Relaxed crystal structures

TiVO3 (R-3), relaxed in r2SCAN+U:
{"group": "R-3", "cell": {"a": 5.081, "c": 14.081}, "sites": [["V", "6c", 0, 0, 0.3465], ["Ti", "6c", 0, 0, 0.1466], ["O", "18f", 0.3162, 0.0177, 0.2458]]}
